Relaxed structures from a DFT study of these cases:
- a C vacancy with N in place of Si beside it near the interface of SiO2 on the polar faces of 4H-SiC
- a C vacancy near the interface of SiO2 on the polar faces of 4H-SiC

They can include metastable forms and reference structures, such as a clean host or a free molecule. Learned potentials proposed many of the starting structures, and made any amorphous part.

A periodic cell (C90H8O63Si120, charge +2), relaxed in HSE06:
281
Lattice="11.0972 0 0 -0.4268 11.089 0 -0.8096 0.6209 25.9901" pbc="T T T"
C 4.059 4.634 0.511
C 3.168 7.625 0.634
C 7.964 1.046 0.739
C 4.933 1.634 0.657
C 0.969 5.3 0.73
C 6.156 6.864 0.71
C 8.274 9.03 0.71
C 10.851 0.113 0.777
C 1.887 2.381 0.771
C 10.013 3.051 0.802
C 7.032 3.891 0.788
C 9.185 6.068 0.814
C 0.183 8.29 0.815
C 5.305 9.817 0.79
C 2.318 10.561 0.769
Si 3.628 2.899 1.23
Si 2.752 5.852 1.167
Si 6.596 2.176 1.349
Si 5.735 5.131 1.29
Si 7.854 7.322 1.349
Si 4.875 8.085 1.33
Si 1.896 8.819 1.343
Si 7.035 10.326 1.267
Si 1.458 0.661 1.381
Si 0.606 3.579 1.387
Si 8.738 4.32 1.392
Si -0.225 6.585 1.439
Si 9.981 9.499 1.378
Si 4.033 11.043 1.36
Si 9.634 1.364 1.501
C 2.751 5.844 3.131
C 6.595 2.152 3.244
C 3.62 2.899 3.168
C 5.728 5.113 3.2
C 7.876 7.319 3.239
C 4.878 8.072 3.222
C 1.905 8.805 3.239
C 7.035 10.312 3.195
C 4.035 11.036 3.248
C 1.468 0.667 3.268
C 9.603 1.387 3.342
C 0.62 3.609 3.272
C 8.736 4.358 3.271
C -0.22 6.571 3.298
C 10 9.521 3.266
Si 6.174 0.427 3.846
Si 3.183 1.179 3.842
Si 5.311 3.39 3.828
Si 2.341 4.128 3.811
Si 7.438 5.596 3.848
Si 4.448 6.342 3.816
Si 1.498 7.072 3.847
Si 6.593 8.571 3.827
Si 0.211 1.895 3.917
Si 8.302 2.634 3.88
Si 10.446 4.845 3.889
Si 9.582 7.803 3.884
Si 3.606 9.305 3.854
Si 0.618 10.025 3.875
Si 8.727 10.749 3.893
C 5.314 3.384 5.742
C 2.341 4.129 5.737
C 7.443 5.596 5.749
C 4.454 6.344 5.731
C 6.59 8.566 5.736
C 6.172 0.416 5.752
C 3.183 1.173 5.759
C 0.202 1.897 5.799
C 8.303 2.634 5.772
C 10.444 4.849 5.776
C 1.496 7.073 5.751
C 9.586 7.806 5.773
C 3.607 9.3 5.762
C 0.622 10.028 5.778
C 8.725 10.754 5.782
Si 6.593 2.141 6.33
Si 3.61 2.897 6.342
Si 5.732 5.118 6.348
Si 4.036 11.021 6.343
Si 1.477 0.665 6.392
Si 9.581 1.392 6.376
Si 0.638 3.628 6.373
Si 8.73 4.365 6.364
Si 2.764 5.848 6.375
Si -0.215 6.579 6.364
Si 7.867 7.329 6.354
Si 4.888 8.066 6.361
Si 1.905 8.796 6.381
Si 10.011 9.529 6.391
Si 7.02 10.273 6.383
C 5.728 5.116 8.245
C -0.209 6.582 8.248
C 7.863 7.335 8.238
C 1.478 0.67 8.294
C 9.576 1.392 8.258
C 6.596 2.133 8.257
C 3.61 2.892 8.289
C 0.649 3.627 8.261
C 8.733 4.358 8.255
C 2.763 5.841 8.284
C 4.887 8.068 8.267
C 1.91 8.798 8.283
C 10.012 9.536 8.284
C 7.015 10.281 8.287
C 4.033 11.012 8.289
Si 4.888 1.652 8.696
Si 10.043 3.105 8.844
Si 6.997 3.875 8.824
Si 9.165 6.12 8.82
Si 7.883 0.909 8.904
Si 1.901 2.396 8.916
Si 4.041 4.621 8.909
Si 1.053 5.348 8.908
Si 6.168 6.839 8.883
Si 3.19 7.567 8.912
Si 0.197 8.301 8.897
Si 8.3 9.044 8.899
Si 5.32 9.778 8.911
Si 2.318 10.52 8.905
Si -0.669 11.264 8.903
C 10.058 3.089 10.71
C 6.966 3.844 10.681
C 9.16 6.122 10.671
C 7.857 0.922 10.82
C 1.925 2.397 10.826
C 4.051 4.593 10.822
C 1.053 5.342 10.821
C 6.164 6.838 10.784
C 3.196 7.565 10.823
C 0.195 8.3 10.79
C 8.292 9.049 10.797
C 5.31 9.807 10.821
C 2.331 10.54 10.798
C -0.676 11.275 10.798
Si 8.746 4.36 11.092
Si 1.457 0.673 11.42
Si 5.773 5.107 11.402
Si -0.259 6.564 11.4
Si 7.884 7.302 11.392
Si 1.892 8.786 11.429
Si 10.011 9.541 11.4
Si 9.595 1.431 11.47
Si 6.71 2.206 11.508
Si 0.6 3.632 11.47
Si 2.753 5.847 11.467
Si 4.896 8.053 11.479
Si 7.027 10.274 11.455
Si 3.991 10.896 11.539
Si 3.528 2.971 11.57
C 8.732 4.335 12.814
C 1.471 0.678 13.265
C 5.815 5.083 13.268
C -0.289 6.532 13.297
C 7.898 7.268 13.282
C 1.874 8.798 13.295
C 10.013 9.558 13.264
C 7.017 10.28 13.332
C 9.577 1.452 13.435
C 6.604 2.174 13.384
C 0.559 3.625 13.411
C 2.782 5.86 13.364
C 4.917 8.058 13.409
C 4.017 10.988 13.408
C 3.581 2.92 13.474
Si 10.189 4.797 13.847
Si 7.636 5.44 13.796
Si 8.368 2.888 13.89
Si 4.554 6.3 13.937
Si 1.412 7.073 13.906
Si 9.591 7.815 13.854
Si 0.609 10.045 13.895
Si 8.729 10.768 13.943
Si 6.173 0.42 13.985
Si 3.144 1.143 13.978
Si 0.222 1.873 14.008
Si 5.347 3.429 13.979
Si 6.666 8.522 13.973
Si 2.222 4.215 14.067
Si 3.544 9.193 14.058
C 8.714 4.413 15.135
H 1.256 7.146 15.351
O 9.536 7.943 15.477
O 0.664 10.219 15.529
O 6.051 0.458 15.585
O 2.946 1.021 15.594
O 5.513 3.636 15.593
O 4.802 6.161 15.551
O 6.993 8.559 15.591
O 8.732 10.506 15.563
O 0.434 1.662 15.653
O 1.966 4.492 15.665
O 3.315 8.934 15.659
Si 8.487 8.998 16.145
Si 1.521 0.541 16.241
H 8.696 4.446 16.221
Si 5.179 4.918 16.539
H 10.411 1.82 17.132
Si 2.381 5.138 17.115
O 2.431 6.751 17.078
Si 3.066 8.245 17.137
Si 6.217 0.748 17.165
O 7.454 1.767 17.318
O 3.861 4.565 17.388
O 4.883 1.461 17.748
O 6.26 5.281 17.663
O 8.752 8.94 17.703
O 4.527 8.184 17.797
O 6.061 10.393 17.848
O 1.219 11.492 17.83
O 10.01 1.542 17.961
O 2.065 9.102 18.064
O 1.492 4.587 18.337
Si 8.599 2.157 18.397
O 8.705 3.781 18.497
Si 5.571 9.066 18.649
O 8.94 6.476 18.706
Si 8.384 7.979 18.951
O 6.773 8.067 19.041
Si 1.466 10.317 18.958
Si 4.543 2.216 19.151
O 2.984 2.609 19.265
Si 5.876 5.035 19.268
O 5.476 3.483 19.406
Si 8.695 5.068 19.487
Si 1.878 3.705 19.664
H 4.823 5.933 19.733
O 0.053 10.018 19.657
O 8.157 1.461 19.785
O 4.853 9.562 19.987
O 7.223 5.222 20.139
O 0.528 2.995 20.196
O 2.502 10.654 20.169
O 4.948 1.162 20.292
O 9.041 8.588 20.275
O 9.792 4.844 20.638
Si 4.051 10.764 20.681
Si 10.081 9.688 20.826
O 2.434 4.656 20.877
Si 8.666 1.164 21.286
Si -0.514 3.592 21.297
O 9.236 10.976 21.311
O 9.535 2.459 21.737
O 1.057 6.698 21.764
O -0.238 9.017 22.076
O 7.345 0.935 22.212
Si 1.653 5.246 22.177
O 4.518 10.675 22.227
O 0.413 4.217 22.49
Si 0.198 7.636 22.763
Si 5.623 11.525 23.07
O 9.976 6.792 23.222
O 2.534 5.497 23.512
O 5.223 1.564 23.847
O 8.828 4.466 24.13
O 1.146 7.921 24.052
O 4.124 3.702 24.243
O 9.758 2.035 24.339
O 5.079 5.994 24.328
O 3.936 8.187 24.286
O 6.681 8.245 24.302
O 6.165 10.653 24.307
O 2.623 1.589 24.386
O 2.386 10.12 24.352
O 8.713 10.377 24.358
O -0.001 11.249 24.352
Si 9.593 5.879 24.487
Si 3.681 5.176 24.607
Si 4.079 2.204 24.755
Si 5.319 7.517 24.828
Si 2.44 8.565 24.769
Si 7.316 9.674 24.841
Si 1.499 11.325 24.912
Si 9.632 11.63 24.899
Si 8.796 3.124 25.062
O -0.098 5.662 25.313
O 7.447 2.145 25.358
O 8.563 6.77 25.376
H 0.994 3.011 25.666
H 6.253 4.501 25.683
H -0.646 8.864 25.711
H 4.465 10.449 25.687

A periodic cell (C90H8O63Si120, charge +1, net moment 1 μB), relaxed in HSE06:
281
Lattice="11.0972 0 0 -0.4268 11.089 0 -0.8096 0.6209 25.9901" pbc="T T T"
C 4.066 4.634 0.512
C 3.175 7.624 0.635
C 7.972 1.046 0.737
C 4.94 1.634 0.655
C 0.976 5.299 0.731
C 6.163 6.863 0.709
C 8.281 9.03 0.708
C 10.859 0.111 0.775
C 1.894 2.38 0.769
C 10.021 3.05 0.8
C 7.04 3.891 0.784
C 9.192 6.068 0.812
C 0.19 8.289 0.814
C 5.312 9.817 0.788
C 2.325 10.559 0.768
Si 3.634 2.898 1.236
Si 2.759 5.852 1.174
Si 5.743 5.13 1.294
Si 4.883 8.085 1.333
Si 1.902 8.818 1.347
Si 7.042 10.326 1.271
Si 1.466 0.66 1.385
Si 6.604 2.175 1.351
Si 0.614 3.578 1.39
Si 8.746 4.321 1.391
Si -0.218 6.584 1.442
Si 7.861 7.321 1.351
Si 9.988 9.498 1.381
Si 4.041 11.043 1.363
Si 9.642 1.362 1.501
C 2.759 5.843 3.13
C 6.604 2.152 3.238
C 3.628 2.898 3.165
C 5.736 5.113 3.197
C 7.884 7.319 3.237
C 4.885 8.072 3.22
C 1.913 8.804 3.238
C 7.043 10.311 3.192
C 4.043 11.035 3.243
C 1.477 0.666 3.266
C 9.613 1.385 3.335
C 0.628 3.608 3.27
C 8.746 4.36 3.264
C -0.212 6.571 3.297
C 10.008 9.52 3.265
Si 6.181 0.427 3.85
Si 3.193 1.178 3.849
Si 5.318 3.389 3.833
Si 2.35 4.126 3.818
Si 4.456 6.341 3.82
Si 6.599 8.571 3.83
Si 0.221 1.894 3.919
Si 8.313 2.635 3.876
Si 10.455 4.844 3.891
Si 7.446 5.595 3.85
Si 1.507 7.071 3.852
Si 9.589 7.803 3.887
Si 3.614 9.305 3.859
Si 0.627 10.024 3.879
Si 8.734 10.749 3.895
C 6.181 0.416 5.744
C 5.323 3.383 5.735
C 2.353 4.126 5.733
C 7.45 5.595 5.746
C 4.461 6.344 5.73
C 6.597 8.565 5.734
C 3.192 1.172 5.756
C 0.213 1.896 5.796
C 8.32 2.636 5.753
C 10.455 4.849 5.773
C 1.504 7.072 5.753
C 9.593 7.806 5.773
C 3.615 9.301 5.756
C 0.63 10.028 5.778
C 8.732 10.753 5.779
Si 6.609 2.142 6.329
Si 1.491 0.666 6.397
Si 9.591 1.394 6.373
Si 3.624 2.892 6.366
Si 0.652 3.627 6.376
Si 8.74 4.362 6.362
Si 5.736 5.113 6.351
Si 2.773 5.842 6.381
Si -0.206 6.579 6.367
Si 7.871 7.328 6.356
Si 4.892 8.068 6.365
Si 1.916 8.798 6.386
Si 10.018 9.53 6.394
Si 7.022 10.276 6.384
Si 4.046 11.024 6.363
C 6.631 2.141 8.202
C 8.745 4.361 8.248
C 5.731 5.113 8.242
C -0.202 6.583 8.248
C 7.865 7.334 8.236
C 1.489 0.67 8.294
C 9.589 1.391 8.252
C 3.626 2.884 8.279
C 0.661 3.624 8.261
C 2.771 5.836 8.288
C 4.891 8.07 8.27
C 1.917 8.8 8.284
C 10.016 9.535 8.283
C 7.017 10.282 8.283
C 4.043 11.015 8.269
Si 4.945 1.656 8.811
Si 10.052 3.104 8.84
Si 7.003 3.865 8.807
Si 9.17 6.12 8.817
Si 7.886 0.919 8.887
Si 1.927 2.395 8.92
Si 4.043 4.597 8.918
Si 1.06 5.345 8.909
Si 6.167 6.836 8.883
Si 3.195 7.564 8.915
Si 0.204 8.303 8.897
Si 8.299 9.047 8.896
Si 5.311 9.793 8.914
Si 2.342 10.529 8.905
Si -0.659 11.265 8.901
C 10.054 3.088 10.705
C 6.955 3.839 10.666
C 9.155 6.12 10.667
C 7.847 0.923 10.806
C 1.92 2.393 10.833
C 4.046 4.556 10.835
C 1.05 5.337 10.821
C 6.153 6.84 10.784
C 3.192 7.556 10.826
C 0.192 8.299 10.79
C 8.283 9.048 10.794
C 5.287 9.835 10.829
C 2.328 10.544 10.802
C -0.684 11.274 10.797
Si 8.732 4.351 11.08
Si 1.452 0.672 11.418
Si 6.631 2.181 11.445
Si 5.761 5.097 11.394
Si -0.263 6.56 11.396
Si 7.875 7.3 11.386
Si 1.894 8.79 11.427
Si 10.003 9.54 11.395
Si 7.012 10.281 11.444
Si 9.579 1.431 11.456
Si 0.601 3.624 11.465
Si 2.756 5.825 11.467
Si 4.885 8.07 11.476
Si 3.546 2.897 11.613
Si 3.972 10.974 11.563
C 8.719 4.335 12.802
C 1.462 0.676 13.271
C 5.804 5.08 13.266
C -0.299 6.528 13.295
C 7.888 7.266 13.278
C 1.866 8.796 13.296
C 10.003 9.555 13.261
C 7.006 10.28 13.327
C 9.562 1.45 13.424
C 6.578 2.17 13.352
C 0.546 3.623 13.411
C 2.771 5.855 13.367
C 4.907 8.057 13.41
C 4 10.975 13.444
C 3.552 2.931 13.529
Si 10.175 4.79 13.838
Si 7.623 5.436 13.787
Si 9.582 7.812 13.847
Si 8.342 2.882 13.861
Si 4.543 6.297 13.929
Si 1.405 7.07 13.901
Si 0.6 10.042 13.892
Si 8.717 10.768 13.932
Si 6.16 0.423 13.977
Si 3.135 1.144 13.998
Si 0.206 1.87 14.001
Si 5.332 3.424 13.978
Si 6.655 8.523 13.964
Si 2.208 4.212 14.078
Si 3.536 9.196 14.06
C 8.696 4.402 15.121
H 1.249 7.146 15.348
O 4.787 6.157 15.549
O 9.526 7.94 15.473
O 0.645 10.209 15.532
O 6.067 0.474 15.584
O 2.926 1.012 15.617
O 5.53 3.635 15.595
O 6.984 8.561 15.588
O 8.724 10.508 15.557
O 0.408 1.652 15.653
O 1.922 4.509 15.676
O 3.303 8.925 15.665
Si 8.478 8.999 16.133
Si 1.496 0.533 16.24
H 8.675 4.432 16.206
Si 5.17 4.914 16.529
H 10.389 1.802 17.104
Si 2.37 5.139 17.114
O 2.425 6.751 17.099
Si 3.059 8.244 17.137
Si 6.213 0.758 17.16
O 7.447 1.778 17.333
O 3.849 4.553 17.376
O 4.878 1.471 17.745
O 6.243 5.287 17.664
O 8.743 8.944 17.695
O 4.52 8.188 17.801
O 1.193 11.488 17.833
O 6.049 10.404 17.852
O 10.01 1.561 17.956
O 2.064 9.102 18.074
O 1.491 4.594 18.349
Si 8.599 2.167 18.399
O 8.698 3.789 18.509
Si 5.563 9.074 18.646
O 8.934 6.485 18.715
Si 8.377 7.99 18.946
O 6.766 8.077 19.042
Si 1.46 10.319 18.957
Si 4.536 2.221 19.148
O 2.975 2.606 19.272
Si 5.862 5.044 19.264
O 5.461 3.493 19.414
Si 8.684 5.078 19.493
Si 1.874 3.708 19.668
H 4.81 5.941 19.733
O 0.052 10.015 19.666
O 8.167 1.466 19.789
O 4.847 9.565 19.989
O 7.208 5.232 20.139
O 0.52 3.005 20.203
O 2.498 10.664 20.169
O 4.947 1.167 20.286
O 9.03 8.601 20.273
O 9.778 4.853 20.649
Si 4.047 10.771 20.679
Si 10.078 9.69 20.83
O 2.435 4.651 20.887
Si 8.669 1.169 21.29
Si -0.521 3.603 21.304
O 9.241 10.983 21.321
O 9.532 2.467 21.745
O 1.062 6.701 21.765
O -0.245 9.013 22.079
O 7.344 0.939 22.211
Si 1.655 5.248 22.183
O 4.515 10.684 22.225
O 0.409 4.225 22.495
Si 0.201 7.635 22.767
Si 5.624 11.527 23.07
O 9.981 6.789 23.222
O 2.536 5.5 23.517
O 5.228 1.568 23.849
O 8.837 4.463 24.128
O 1.151 7.923 24.051
O 4.122 3.701 24.239
O 9.769 2.034 24.338
O 5.082 5.994 24.325
O 3.941 8.185 24.284
O 6.684 8.246 24.299
O 2.391 10.119 24.35
O 6.169 10.649 24.3
O 0.006 11.246 24.349
O 2.629 1.586 24.383
O 8.716 10.38 24.355
Si 9.6 5.877 24.49
Si 3.685 5.176 24.613
Si 4.082 2.205 24.759
Si 5.324 7.516 24.83
Si 2.446 8.564 24.773
Si 7.32 9.674 24.842
Si 1.505 11.323 24.914
Si 9.639 11.629 24.901
Si 8.806 3.122 25.064
O -0.091 5.665 25.312
O 7.457 2.143 25.354
O 8.567 6.769 25.373
H 1.001 3.01 25.665
H 6.26 4.501 25.68
H -0.639 8.863 25.709
H 4.472 10.448 25.686

A periodic cell (C90H8O63Si120), relaxed in HSE06:
281
Lattice="11.0972 0 0 -0.4268 11.089 0 -0.8096 0.6209 25.9901" pbc="T T T"
C 4.079 4.639 0.517
C 3.187 7.63 0.641
C 7.986 1.052 0.739
C 4.953 1.639 0.66
C 0.991 5.305 0.735
C 6.174 6.87 0.713
C 8.294 9.037 0.71
C 10.874 0.116 0.778
C 1.908 2.385 0.774
C 10.037 3.057 0.802
C 7.054 3.897 0.785
C 9.206 6.076 0.812
C 0.205 8.295 0.818
C 5.325 9.823 0.792
C 2.339 10.565 0.774
Si 3.648 2.903 1.246
Si 2.772 5.856 1.185
Si 5.756 5.136 1.302
Si 4.895 8.093 1.344
Si 7.055 10.332 1.28
Si 1.482 0.666 1.394
Si 6.619 2.182 1.357
Si 0.63 3.584 1.398
Si 8.76 4.328 1.394
Si -0.203 6.591 1.448
Si 7.874 7.328 1.356
Si 1.917 8.824 1.36
Si 10.003 9.504 1.387
Si 4.055 11.049 1.373
Si 9.657 1.368 1.505
C 2.774 5.848 3.136
C 6.62 2.159 3.239
C 3.644 2.903 3.17
C 5.749 5.121 3.2
C 7.898 7.327 3.237
C 4.898 8.081 3.226
C 1.93 8.811 3.247
C 7.057 10.318 3.195
C 4.058 11.043 3.249
C 1.495 0.671 3.271
C 9.632 1.39 3.333
C 0.648 3.614 3.273
C 8.763 4.37 3.261
C -0.195 6.579 3.299
C 10.023 9.526 3.267
Si 5.332 3.396 3.842
Si 2.37 4.13 3.834
Si 4.469 6.351 3.831
Si 6.613 8.578 3.838
Si 6.194 0.435 3.86
Si 3.211 1.185 3.866
Si 0.239 1.9 3.924
Si 8.334 2.643 3.874
Si 10.474 4.851 3.894
Si 7.461 5.602 3.853
Si 1.523 7.078 3.863
Si 9.604 7.809 3.894
Si 3.63 9.318 3.879
Si 0.642 10.031 3.89
Si 8.749 10.755 3.901
C 6.196 0.427 5.747
C 8.346 2.646 5.738
C 5.34 3.39 5.737
C 2.38 4.126 5.748
C 7.465 5.602 5.742
C 4.474 6.358 5.733
C 6.609 8.571 5.735
C 3.211 1.18 5.768
C 0.235 1.901 5.794
C 10.48 4.857 5.768
C 1.523 7.08 5.759
C 9.607 7.811 5.774
C 3.632 9.323 5.777
C 0.644 10.033 5.783
C 8.746 10.759 5.779
Si 6.638 2.155 6.326
Si 1.509 0.672 6.41
Si 9.612 1.402 6.368
Si 3.653 2.889 6.405
Si 0.673 3.631 6.384
Si 8.763 4.371 6.354
Si 5.747 5.123 6.354
Si 2.79 5.846 6.398
Si -0.188 6.585 6.373
Si 7.883 7.333 6.36
Si 4.904 8.082 6.383
Si 1.933 8.807 6.403
Si 10.03 9.535 6.401
Si 7.033 10.283 6.39
Si 4.067 11.051 6.409
C 9.619 1.396 8.236
C 6.686 2.163 8.167
C 8.775 4.377 8.227
C 5.737 5.126 8.233
C -0.186 6.589 8.248
C 7.871 7.339 8.233
C 1.504 0.671 8.299
C 3.669 2.869 8.32
C 0.683 3.625 8.26
C 2.785 5.837 8.3
C 4.898 8.087 8.282
C 1.931 8.81 8.294
C 10.024 9.536 8.284
C 7.024 10.286 8.278
C 4.07 11.063 8.322
Si 10.068 3.11 8.835
Si 7.035 3.893 8.778
Si 9.183 6.131 8.815
Si 7.92 0.922 8.866
Si 5.065 1.703 8.95
Si 1.945 2.391 8.939
Si 4.056 4.585 8.942
Si 1.071 5.345 8.917
Si 6.168 6.845 8.888
Si 3.202 7.566 8.93
Si 0.214 8.307 8.906
Si 8.3 9.052 8.899
Si 5.311 9.817 8.946
Si 2.358 10.54 8.935
Si -0.645 11.266 8.903
C 6.981 3.88 10.62
C 10.039 3.093 10.693
C 9.152 6.128 10.66
C 7.875 0.918 10.768
C 1.861 2.378 10.839
C 1.042 5.328 10.825
C 6.13 6.847 10.784
C 3.181 7.537 10.836
C 0.173 8.286 10.795
C 8.257 9.046 10.791
C 2.275 10.508 10.82
C -0.704 11.262 10.793
C 4.04 4.485 10.852
C 5.24 9.888 10.855
Si 8.723 4.359 11.057
Si 6.537 2.155 11.204
Si 1.417 0.653 11.421
Si 9.561 1.427 11.431
Si 5.75 5.08 11.375
Si -0.274 6.551 11.398
Si 7.856 7.297 11.38
Si 1.873 8.773 11.434
Si 9.98 9.532 11.39
Si 6.985 10.3 11.429
Si 0.579 3.612 11.461
Si 2.759 5.784 11.471
Si 4.863 8.098 11.479
Si 3.521 2.728 11.632
Si 3.863 11.093 11.61
C 8.697 4.337 12.777
C 6.501 2.151 13.215
C 5.78 5.069 13.247
C 1.432 0.663 13.281
C -0.323 6.511 13.299
C 7.864 7.259 13.275
C 1.839 8.775 13.307
C 9.977 9.545 13.257
C 6.98 10.279 13.315
C 9.529 1.442 13.4
C 0.516 3.61 13.412
C 2.75 5.837 13.37
C 4.884 8.048 13.415
C 3.955 10.944 13.496
C 3.507 2.915 13.554
Si 8.275 2.86 13.78
Si 10.138 4.766 13.833
Si 7.591 5.422 13.768
Si 9.559 7.799 13.839
Si 6.122 0.43 13.932
Si 5.298 3.4 13.926
Si 4.524 6.282 13.914
Si 1.383 7.049 13.902
Si 0.574 10.026 13.892
Si 8.687 10.766 13.914
Si 3.107 1.131 14.025
Si 0.168 1.858 13.994
Si 6.631 8.522 13.954
Si 2.184 4.19 14.075
Si 3.511 9.184 14.068
C 8.637 4.363 15.091
H 1.231 7.118 15.352
O 6.097 0.541 15.549
O 4.771 6.131 15.538
O 9.506 7.935 15.469
O 0.614 10.188 15.538
O 8.707 10.512 15.545
O 2.88 1.009 15.646
O 5.529 3.603 15.553
O 6.966 8.566 15.583
O 0.356 1.63 15.654
O 1.887 4.499 15.679
O 3.278 8.9 15.676
Si 8.464 9.004 16.116
Si 1.451 0.517 16.24
H 8.6 4.375 16.176
Si 5.162 4.873 16.49
Si 6.203 0.778 17.129
H 10.353 1.768 17.076
Si 2.366 5.115 17.104
O 2.427 6.727 17.119
Si 3.044 8.224 17.14
O 3.843 4.511 17.35
O 7.43 1.794 17.355
O 6.235 5.25 17.632
O 4.865 1.481 17.73
O 8.741 8.955 17.683
O 4.505 8.183 17.811
O 6.022 10.413 17.814
O 1.158 11.469 17.838
O 10.001 1.562 17.952
O 2.048 9.079 18.086
Si 8.596 2.173 18.401
O 1.494 4.584 18.354
O 8.705 3.795 18.518
Si 5.555 9.085 18.622
O 8.934 6.497 18.719
Si 8.373 8.005 18.932
O 6.763 8.09 19.019
Si 1.452 10.308 18.955
Si 4.527 2.222 19.135
Si 5.849 5.041 19.23
O 2.963 2.591 19.285
O 5.442 3.496 19.42
Si 8.675 5.089 19.491
Si 1.869 3.703 19.672
H 4.8 5.95 19.684
O 0.052 10.008 19.683
O 8.175 1.474 19.798
O 4.864 9.577 19.981
O 7.19 5.242 20.115
O 0.508 3.015 20.211
O 2.501 10.658 20.161
O 4.948 1.169 20.274
O 9.014 8.616 20.268
O 9.758 4.865 20.661
Si 4.051 10.774 20.667
Si 10.07 9.691 20.836
O 2.434 4.644 20.893
Si 8.672 1.177 21.297
Si -0.532 3.617 21.309
O 9.245 10.989 21.333
O 9.529 2.477 21.758
O 1.074 6.706 21.77
O -0.256 9.009 22.086
O 7.345 0.945 22.213
Si 1.659 5.249 22.187
O 4.516 10.692 22.217
O 0.404 4.238 22.498
Si 0.209 7.638 22.771
Si 5.625 11.528 23.069
O 9.994 6.786 23.224
O 2.542 5.496 23.521
O 5.233 1.567 23.854
O 8.851 4.467 24.132
O 1.163 7.932 24.051
O 4.135 3.705 24.243
O 9.786 2.039 24.343
O 5.087 6.001 24.326
O 3.95 8.192 24.287
O 6.694 8.249 24.304
O 6.174 10.647 24.293
O 2.638 1.591 24.388
O 2.401 10.125 24.355
O 8.723 10.389 24.357
O 0.018 11.247 24.354
Si 9.614 5.879 24.496
Si 3.693 5.179 24.62
Si 4.092 2.21 24.768
Si 5.332 7.521 24.837
Si 2.456 8.571 24.782
Si 7.329 9.68 24.847
Si 1.516 11.328 24.924
Si 9.652 11.633 24.908
Si 8.821 3.126 25.07
O -0.075 5.673 25.315
O 7.471 2.147 25.354
O 8.582 6.776 25.373
H 1.016 3.013 25.67
H 6.272 4.508 25.681
H -0.62 8.872 25.714
H 4.485 10.455 25.69
